Relaxed structures: Pm-3m HoMg(111) on P-3m1 SrZn2P2(0001)

4 cells of HoMg(111) on 7 of SrZn2P2(0001), with [1-10] along [5-4-10]; the film is strained by +1.1% and +1.1% in the plane and −0.1% along its normal. The learned potential PET-MAD placed the film on the substrate, for up to three pairs of terminations. DFT then relaxed up to 6 Å on each side of the interface, with the rest of the substrate held and the rest of the film rigid, and the same atoms of each slab alone.

The interface (24 Ho, 24 Mg, 56 P, 28 Sr and 56 Zn atoms), relaxed in r2SCAN+rVV10:
188
Lattice="-2.034 10.5691 0 -8.1361 -7.0461 0 0 0 53.76" pbc="T T F"
Zn -8.138 -2.347 7.123
Zn -4.07 -2.347 7.123
Zn -6.104 1.176 7.123
Zn -2.036 1.176 7.123
Zn -8.138 4.699 7.123
Zn -4.07 4.699 7.123
Zn -2.036 8.222 7.123
P -8.139 -4.697 7.47
P -6.105 -1.174 7.47
P -2.037 -1.174 7.47
P -8.139 2.349 7.47
P -4.071 2.349 7.47
P -6.105 5.872 7.47
P -2.037 5.872 7.47
Sr -6.104 -3.522 9.536
Sr -8.138 0.001 9.536
Sr -4.07 0.001 9.536
Sr -0.002 0.001 9.536
Sr -6.104 3.524 9.536
Sr -2.036 3.524 9.536
Sr -4.07 7.047 9.536
P -8.137 -2.349 11.471
P -4.069 -2.349 11.471
P -6.103 1.174 11.471
P -2.035 1.174 11.471
P -8.137 4.697 11.471
P -4.069 4.697 11.471
P -2.035 8.22 11.471
Zn -8.136 -4.697 12.135
Zn -6.102 -1.174 12.135
Zn -2.034 -1.174 12.135
Zn -8.136 2.349 12.135
Zn -4.068 2.349 12.135
Zn -6.102 5.872 12.135
Zn -2.034 5.872 12.135
Zn -8.136 -2.349 13.978
Zn -4.068 -2.349 13.978
Zn -6.102 1.174 13.978
Zn -2.034 1.174 13.978
Zn -8.136 4.697 13.978
Zn -4.068 4.697 13.978
Zn -2.034 8.22 13.978
P -8.136 -4.697 14.645
P -6.102 -1.174 14.645
P -2.034 -1.174 14.645
P -8.136 2.349 14.645
P -4.068 2.349 14.645
P -6.102 5.872 14.645
P -2.034 5.872 14.645
Sr -6.102 -3.523 16.596
Sr -8.136 0 16.596
Sr -4.068 0 16.596
Sr 0 0 16.596
Sr -6.102 3.523 16.596
Sr -2.034 3.523 16.596
Sr -4.068 7.046 16.596
P -8.136 -2.349 18.547
P -4.068 -2.349 18.547
P -6.102 1.174 18.547
P -2.034 1.174 18.547
P -8.136 4.697 18.547
P -4.068 4.697 18.547
P -2.034 8.22 18.547
Zn -8.136 -4.697 19.214
Zn -6.102 -1.174 19.214
Zn -2.034 -1.174 19.214
Zn -8.136 2.349 19.214
Zn -4.068 2.349 19.214
Zn -6.102 5.872 19.214
Zn -2.034 5.872 19.214
Zn -8.136 -2.349 21.057
Zn -4.068 -2.349 21.057
Zn -6.102 1.174 21.057
Zn -2.034 1.174 21.057
Zn -8.136 4.697 21.057
Zn -4.068 4.697 21.057
Zn -2.034 8.22 21.057
P -8.136 -4.697 21.724
P -6.102 -1.174 21.724
P -2.034 -1.174 21.724
P -8.136 2.349 21.724
P -4.068 2.349 21.724
P -6.102 5.872 21.724
P -2.034 5.872 21.724
Sr -6.102 -3.523 23.675
Sr -8.136 0 23.675
Sr -4.068 0 23.675
Sr 0 0 23.675
Sr -6.102 3.523 23.675
Sr -2.034 3.523 23.675
Sr -4.068 7.046 23.675
P -8.136 -2.349 25.626
P -4.068 -2.349 25.626
P -6.102 1.174 25.626
P -2.034 1.174 25.626
P -8.136 4.697 25.626
P -4.068 4.697 25.626
P -2.034 8.22 25.626
Zn -8.136 -4.697 26.293
Zn -6.102 -1.174 26.293
Zn -2.034 -1.174 26.293
Zn -8.136 2.349 26.293
Zn -4.068 2.349 26.293
Zn -6.102 5.872 26.293
Zn -2.034 5.872 26.293
Zn -8.136 -2.349 28.136
Zn -4.068 -2.349 28.136
Zn -6.102 1.174 28.136
Zn -2.034 1.174 28.136
Zn -8.136 4.697 28.136
Zn -4.068 4.697 28.136
Zn -2.034 8.22 28.136
P -8.15 -4.701 28.816
P -6.094 -1.177 28.811
P -2.035 -1.167 28.793
P -8.143 2.342 28.805
P -4.064 2.371 28.814
P -6.114 5.873 28.78
P -2.023 5.86 28.799
Sr -4.036 0.073 30.744
Sr -6.147 3.564 30.714
Sr -4.07 7.021 30.653
Sr -6.143 -3.566 30.768
Sr -8.117 -0.027 30.76
Sr -2.024 3.537 30.835
Sr -2.038 10.549 30.771
P -4.051 -2.335 32.457
P -6.151 1.246 32.719
P -2.086 8.094 32.7
P -4.246 4.835 32.818
P -7.973 -2.328 32.868
P -1.955 1.26 32.877
P -8.278 4.593 32.915
Zn -5.868 -1.138 33.471
Zn -3.758 2.699 33.764
Zn -6.212 3.592 33.917
Zn -4.212 7.87 33.851
Zn -8.103 -4.406 34.13
Zn -8.254 1.127 34.136
Zn -3.375 -0.395 34.171
Ho -2.019 5.678 34.166
Ho -4.867 -4.128 34.405
Ho -2.304 10.261 34.486
Ho -5.716 1.112 35.405
Mg -7.153 -1.844 35.779
Mg -2.474 1.753 35.884
Mg -7.712 3.592 36.106
Mg -3.792 7.26 36.341
Ho -4.657 4.089 36.595
Ho -3.915 -1.19 36.929
Ho -8.755 0.742 37.132
Ho -7.753 -4.669 37.2
Mg -1.722 4.806 37.849
Mg -0.788 -0.567 37.977
Mg -6.667 6.404 37.964
Mg -5.76 1.331 38.365
Ho -6.801 -1.677 39.114
Ho -2.709 1.846 39.151
Ho -7.851 3.586 39.241
Ho -3.717 7.133 39.331
Mg -7.812 -4.62 40.295
Mg -3.744 -1.097 40.295
Mg -8.829 0.665 40.295
Mg -4.761 4.188 40.295
Ho -4.761 -4.033 41.38
Ho -0.693 -0.509 41.38
Ho -5.778 1.252 41.38
Ho -1.71 4.775 41.38
Mg -6.793 -1.684 42.404
Mg -2.725 1.839 42.404
Mg -7.81 3.601 42.404
Mg -3.742 7.124 42.404
Ho -7.814 -4.621 43.573
Ho -3.746 -1.098 43.573
Ho -8.831 0.664 43.573
Ho -4.763 4.187 43.573
Mg -4.762 -4.035 44.817
Mg -0.694 -0.512 44.817
Mg -5.779 1.25 44.817
Mg -1.711 4.773 44.817
Ho -6.799 -1.689 45.579
Ho -2.731 1.834 45.579
Ho -7.816 3.596 45.579
Ho -3.748 7.119 45.579
Mg -7.816 -4.624 46.615
Mg -3.748 -1.101 46.615
Mg -8.833 0.661 46.615
Mg -4.765 4.184 46.615

The strained slab of Pm-3m HoMg(111) alone (24 Ho and 24 Mg atoms), relaxed in r2SCAN+rVV10:
48
Lattice="-2.034 10.5691 0 -8.1361 -7.0461 0 0 0 25.6" pbc="T T F"
Ho -4.78 -3.97 7.056
Ho -0.723 -0.471 7.059
Ho -5.809 1.293 7.059
Ho -1.737 4.843 7.056
Mg -6.829 -1.652 7.992
Mg -2.757 1.88 7.97
Mg -7.842 3.641 7.972
Mg -3.778 7.16 8.004
Ho -7.845 -4.589 9.027
Ho -3.777 -1.045 9.028
Ho -8.854 0.712 9.028
Ho -4.796 4.218 9.028
Mg -4.789 -3.986 10.188
Mg -0.727 -0.475 10.194
Mg -5.812 1.293 10.196
Mg -1.74 4.82 10.188
Ho -6.833 -1.659 11.226
Ho -2.762 1.867 11.218
Ho -7.85 3.632 11.218
Ho -3.782 7.147 11.232
Mg -7.852 -4.6 12.319
Mg -3.784 -1.077 12.319
Mg -8.87 0.684 12.319
Mg -4.801 4.207 12.319
Ho -4.801 -4.013 13.404
Ho -0.733 -0.49 13.404
Ho -5.819 1.272 13.404
Ho -1.75 4.795 13.404
Mg -6.833 -1.664 14.429
Mg -2.765 1.859 14.429
Mg -7.85 3.62 14.429
Mg -3.782 7.144 14.429
Ho -7.854 -4.601 15.598
Ho -3.786 -1.078 15.598
Ho -8.871 0.683 15.598
Ho -4.803 4.206 15.598
Mg -4.802 -4.015 16.842
Mg -0.734 -0.492 16.842
Mg -5.819 1.269 16.842
Mg -1.751 4.792 16.842
Ho -6.839 -1.669 17.604
Ho -2.771 1.854 17.604
Ho -7.856 3.615 17.604
Ho -3.788 7.139 17.604
Mg -7.856 -4.604 18.64
Mg -3.788 -1.081 18.64
Mg -8.873 0.68 18.64
Mg -4.805 4.204 18.64

The interface (24 Ho, 24 Mg, 56 P, 28 Sr and 56 Zn atoms), relaxed in r2SCAN+rVV10:
188
Lattice="-2.034 10.5691 0 -8.1361 -7.0461 0 0 0 53.76" pbc="T T F"
Zn -8.138 -2.347 7.222
Zn -4.07 -2.347 7.222
Zn -6.104 1.176 7.222
Zn -2.036 1.176 7.222
Zn -8.138 4.699 7.222
Zn -4.07 4.699 7.222
Zn -2.036 8.222 7.222
P -8.139 -4.697 7.569
P -6.105 -1.174 7.569
P -2.037 -1.174 7.569
P -8.139 2.349 7.569
P -4.071 2.349 7.569
P -6.105 5.872 7.569
P -2.037 5.872 7.569
Sr -6.104 -3.522 9.635
Sr -8.138 0.001 9.635
Sr -4.07 0.001 9.635
Sr -0.002 0.001 9.635
Sr -6.104 3.524 9.635
Sr -2.036 3.524 9.635
Sr -4.07 7.047 9.635
P -8.137 -2.349 11.571
P -4.069 -2.349 11.571
P -6.103 1.174 11.571
P -2.035 1.174 11.571
P -8.137 4.697 11.571
P -4.069 4.697 11.571
P -2.035 8.22 11.571
Zn -8.136 -4.697 12.234
Zn -6.102 -1.174 12.234
Zn -2.034 -1.174 12.234
Zn -8.136 2.349 12.234
Zn -4.068 2.349 12.234
Zn -6.102 5.872 12.234
Zn -2.034 5.872 12.234
Zn -8.136 -2.349 14.077
Zn -4.068 -2.349 14.077
Zn -6.102 1.174 14.077
Zn -2.034 1.174 14.077
Zn -8.136 4.697 14.077
Zn -4.068 4.697 14.077
Zn -2.034 8.22 14.077
P -8.136 -4.697 14.744
P -6.102 -1.174 14.744
P -2.034 -1.174 14.744
P -8.136 2.349 14.744
P -4.068 2.349 14.744
P -6.102 5.872 14.744
P -2.034 5.872 14.744
Sr -6.102 -3.523 16.695
Sr -8.136 0 16.695
Sr -4.068 0 16.695
Sr 0 0 16.695
Sr -6.102 3.523 16.695
Sr -2.034 3.523 16.695
Sr -4.068 7.046 16.695
P -8.136 -2.349 18.646
P -4.068 -2.349 18.646
P -6.102 1.174 18.646
P -2.034 1.174 18.646
P -8.136 4.697 18.646
P -4.068 4.697 18.646
P -2.034 8.22 18.646
Zn -8.136 -4.697 19.313
Zn -6.102 -1.174 19.313
Zn -2.034 -1.174 19.313
Zn -8.136 2.349 19.313
Zn -4.068 2.349 19.313
Zn -6.102 5.872 19.313
Zn -2.034 5.872 19.313
Zn -8.136 -2.349 21.156
Zn -4.068 -2.349 21.156
Zn -6.102 1.174 21.156
Zn -2.034 1.174 21.156
Zn -8.136 4.697 21.156
Zn -4.068 4.697 21.156
Zn -2.034 8.22 21.156
P -8.136 -4.697 21.823
P -6.102 -1.174 21.823
P -2.034 -1.174 21.823
P -8.136 2.349 21.823
P -4.068 2.349 21.823
P -6.102 5.872 21.823
P -2.034 5.872 21.823
Sr -6.102 -3.523 23.774
Sr -8.136 0 23.774
Sr -4.068 0 23.774
Sr 0 0 23.774
Sr -6.102 3.523 23.774
Sr -2.034 3.523 23.774
Sr -4.068 7.046 23.774
P -8.136 -2.349 25.726
P -4.068 -2.349 25.726
P -6.102 1.174 25.726
P -2.034 1.174 25.726
P -8.136 4.697 25.726
P -4.068 4.697 25.726
P -2.034 8.22 25.726
Zn -8.136 -4.697 26.392
Zn -6.102 -1.174 26.392
Zn -2.034 -1.174 26.392
Zn -8.136 2.349 26.392
Zn -4.068 2.349 26.392
Zn -6.102 5.872 26.392
Zn -2.034 5.872 26.392
Zn -8.136 -2.349 28.235
Zn -4.068 -2.349 28.235
Zn -6.102 1.174 28.235
Zn -2.034 1.174 28.235
Zn -8.136 4.697 28.235
Zn -4.068 4.697 28.235
Zn -2.034 8.22 28.235
P -8.123 -4.688 28.885
P -6.101 -1.175 28.937
P -2.048 -1.169 28.885
P -8.132 2.332 28.885
P -4.063 2.336 28.911
P -6.114 5.874 28.91
P -2.024 5.881 28.91
Sr -2.033 10.567 30.727
Sr -6.138 3.483 30.823
Sr -1.979 3.51 30.825
Sr -4.083 7.096 30.823
Sr -6.131 -3.514 30.909
Sr -8.109 0.019 30.91
Sr -4.062 -0.033 30.907
P -4.069 4.697 32.532
P -1.923 1.078 32.766
P -8.269 4.645 32.768
P -2.005 8.357 32.77
P -4.126 -2.507 33.077
P -8.232 -2.212 33.08
P -5.931 1.199 33.083
Zn -3.845 2.429 33.421
Zn -6.141 5.64 33.436
Zn -2.214 6.012 33.428
Zn -6.102 -1.18 34.227
Zn -1.309 2.787 34.273
Zn -7.09 3.25 34.262
Zn -3.803 8.037 34.257
Mg -6.699 -4.065 34.523
Mg -3.303 -0.254 34.52
Mg -8.301 0.78 34.528
Ho -10.167 3.518 34.768
Mg -4.073 4.685 35.085
Ho -4.059 -3.126 35.884
Ho -8.831 -1.971 35.891
Ho -5.43 1.558 35.889
Mg -2.283 2.292 36.733
Mg -7.039 4.341 36.723
Mg -2.888 7.449 36.723
Mg -6.11 -1.193 37.036
Ho -7.211 -4.198 37.864
Ho -2.949 -0.63 37.86
Ho -8.161 1.282 37.867
Ho -4.067 4.697 38.139
Mg -0.009 -0.009 38.866
Mg -4.131 -3.524 39.014
Mg -9.12 -1.737 39.018
Mg -5.068 1.7 39.018
Ho -6.108 -1.191 40.055
Ho -2.04 2.332 40.055
Ho -7.125 4.094 40.055
Ho -3.057 7.617 40.055
Mg -7.125 -4.127 41.14
Mg -3.057 -0.604 41.14
Mg -8.142 1.158 41.14
Mg -4.074 4.681 41.14
Ho -5.095 1.744 42.232
Ho -1.027 5.267 42.232
Ho -6.112 7.029 42.232
Ho -2.044 10.552 42.232
Mg -6.11 -1.191 43.318
Mg -2.042 2.332 43.318
Mg -7.127 4.094 43.318
Mg -3.059 7.617 43.318
Ho -7.127 -4.129 44.477
Ho -3.059 -0.606 44.477
Ho -8.144 1.156 44.477
Ho -4.076 4.679 44.477
Mg -5.091 1.744 45.508
Mg -1.023 5.267 45.508
Mg -6.108 7.029 45.508
Mg -2.04 10.552 45.508
Ho -6.112 -1.194 46.475
Ho -2.044 2.329 46.475
Ho -7.129 4.09 46.475
Ho -3.061 7.613 46.475

The strained slab of Pm-3m HoMg(111) alone (24 Ho and 24 Mg atoms), relaxed in r2SCAN+rVV10:
48
Lattice="-2.034 10.5691 0 -8.1361 -7.0461 0 0 0 25.6" pbc="T T F"
Mg -7.114 -4.117 6.996
Mg -3.044 -0.59 6.995
Mg -8.133 1.169 6.995
Mg -4.064 4.693 6.997
Ho -9.148 -1.764 8.101
Ho -5.081 1.76 8.101
Ho -10.165 3.522 8.102
Ho -6.097 7.047 8.101
Mg -6.099 -1.18 8.779
Mg -2.031 2.342 8.779
Mg -7.115 4.106 8.779
Mg -3.047 7.627 8.78
Ho -7.118 -4.115 10.041
Ho -3.051 -0.595 10.041
Ho -8.133 1.167 10.041
Ho -4.066 4.691 10.042
Mg -5.084 1.757 11.217
Mg -1.017 5.28 11.217
Mg -6.102 7.041 11.217
Mg -2.034 10.564 11.217
Ho -6.103 -1.177 12.207
Ho -2.035 2.346 12.207
Ho -7.12 4.107 12.207
Ho -3.052 7.63 12.207
Mg -7.12 -4.113 13.292
Mg -3.052 -0.59 13.292
Mg -8.137 1.171 13.292
Mg -4.069 4.694 13.292
Ho -4.073 -3.527 14.383
Ho -0.005 -0.004 14.383
Ho -5.09 1.757 14.383
Ho -1.022 5.28 14.383
Mg -6.104 -1.177 15.469
Mg -2.036 2.346 15.469
Mg -7.121 4.107 15.469
Mg -3.053 7.63 15.469
Ho -7.121 -4.116 16.628
Ho -3.053 -0.593 16.628
Ho -8.138 1.169 16.628
Ho -4.07 4.692 16.628
Mg -5.085 1.758 17.659
Mg -1.017 5.281 17.659
Mg -6.102 7.042 17.659
Mg -2.034 10.565 17.659
Ho -6.107 -1.181 18.626
Ho -2.039 2.342 18.626
Ho -7.124 4.103 18.626
Ho -3.056 7.626 18.626
